Relaxed point defects in CuSbS3 (R-3)

Each is one defect in a periodic cell, named by the atoms that it adds and removes. Nearby atoms may have rearranged, and its site needn't be the most stable one. Unless it was free, the lattice is the bulk crystal's, which may come from another functional.

One Cu vacancy (Cu13S42Sb14, net moment 1 μB), relaxed in r2SCAN+D4:
69
Lattice="3.1402 9.0651 -6.0777 -6.2805 7.2521 6.0777 9.4207 1.813 6.0777" pbc="T T T"
S 2.027 3.544 -1.51
S 2.049 7.353 -1.51
S 5.17 8.975 -1.51
S 2.204 10.867 -1.51
S 8.48 10.861 -1.51
S -1.083 12.791 -1.51
Cu 3.143 5.441 -1.377
Cu 0.002 10.876 -1.377
Cu 6.279 10.878 -1.377
Cu 0.001 0 -0.001
Sb 0.001 3.609 0.02
Sb 0.003 7.243 -0.018
Sb 6.288 7.258 -0.018
Sb 3.141 9.065 0.012
Sb 9.436 9.074 0.02
Sb 3.133 12.694 -0.018
Sb -0.014 14.512 0.02
S 1.054 1.788 1.412
Cu 3.138 5.434 1.366
Cu -0.001 10.883 1.366
Cu 6.287 10.878 1.366
S 10.486 10.896 1.412
S -2.117 14.511 1.412
S 4.213 3.512 1.508
S 0.935 5.439 1.515
S 7.218 5.449 1.509
S -2.029 7.342 1.509
S 4.256 7.335 1.503
S 1.086 8.964 1.503
S 7.385 8.968 1.515
S -2.204 10.914 1.508
S 4.082 10.896 1.503
S 1.103 12.789 1.515
S 7.414 12.77 1.508
S 4.234 14.404 1.509
S 2.048 3.726 4.566
S 5.179 5.341 4.559
S -1.132 5.361 4.567
S 2.201 7.235 4.571
S 8.486 7.217 4.567
S -1.102 9.162 4.559
S 5.197 9.166 4.571
S 2.026 10.795 4.571
S 8.312 10.788 4.566
S -0.936 12.681 4.566
S 5.347 12.692 4.559
S 2.07 14.618 4.567
S 8.4 3.62 4.663
S -4.204 7.234 4.663
Cu 6.284 7.247 4.709
Cu -0.005 7.253 4.709
Cu 3.144 12.696 4.709
S 5.228 16.342 4.663
Sb 6.296 3.618 6.054
Sb 3.15 5.436 6.092
Sb -3.154 9.056 6.054
Sb 3.141 9.065 6.063
Sb -0.006 10.872 6.092
Sb 6.28 10.887 6.092
Sb 6.281 14.521 6.054
Cu 0.004 7.252 7.452
Cu 6.28 7.254 7.452
Cu 3.14 12.689 7.452
S 7.366 5.339 7.585
S -2.198 7.269 7.585
S 4.078 7.263 7.585
S 1.112 9.155 7.585
S 4.233 10.777 7.585
S 4.255 14.587 7.585

One Cu vacancy (Cu13S42Sb14, net moment 1 μB), relaxed in r2SCAN+rVV10:
69
Lattice="3.141 9.0673 -6.0534 -6.282 7.2539 6.0534 9.4231 1.8135 6.0534" pbc="T T T"
S 2.027 3.545 -1.512
S 2.05 7.355 -1.512
S 5.171 8.978 -1.512
S 2.205 10.869 -1.512
S 8.482 10.863 -1.512
S -1.083 12.794 -1.512
Cu 3.144 5.443 -1.371
Cu 0.002 10.878 -1.371
Cu 6.28 10.881 -1.371
Cu 0.001 0 -0.001
Sb 0.002 3.609 0.021
Sb 0.003 7.244 -0.018
Sb 6.29 7.26 -0.018
Sb 3.142 9.067 0.013
Sb 9.439 9.077 0.021
Sb 3.133 12.698 -0.018
Sb -0.015 14.516 0.021
S 1.054 1.786 1.415
Cu 3.139 5.436 1.36
Cu -0.002 10.886 1.36
Cu 6.289 10.88 1.36
S 10.492 10.9 1.415
S -2.12 14.516 1.415
S 4.213 3.512 1.51
S 0.936 5.44 1.517
S 7.22 5.45 1.511
S -2.03 7.344 1.511
S 4.258 7.336 1.505
S 1.085 8.966 1.505
S 7.386 8.97 1.517
S -2.204 10.918 1.51
S 4.083 10.899 1.505
S 1.104 12.792 1.517
S 7.417 12.772 1.51
S 4.235 14.408 1.511
S 2.049 3.727 4.54
S 5.18 5.343 4.533
S -1.134 5.363 4.541
S 2.201 7.235 4.545
S 8.488 7.217 4.541
S -1.102 9.165 4.533
S 5.199 9.168 4.545
S 2.026 10.798 4.545
S 8.314 10.791 4.54
S -0.936 12.684 4.54
S 5.348 12.694 4.533
S 2.071 14.622 4.541
S 8.404 3.619 4.636
S -4.208 7.235 4.636
S 5.23 16.349 4.636
Cu 6.285 7.248 4.69
Cu -0.005 7.254 4.69
Cu 3.145 12.699 4.69
Sb 6.299 3.619 6.029
Sb -3.155 9.058 6.029
Sb 3.142 9.067 6.038
Sb 6.282 14.525 6.029
Sb 3.151 5.437 6.069
Sb -0.006 10.875 6.069
Sb 6.281 10.89 6.069
Cu 0.004 7.254 7.421
Cu 6.282 7.256 7.421
Cu 3.14 12.692 7.421
S 7.367 5.341 7.562
S -2.198 7.272 7.562
S 4.079 7.266 7.562
S 1.113 9.156 7.562
S 4.234 10.78 7.562
S 4.257 14.59 7.562
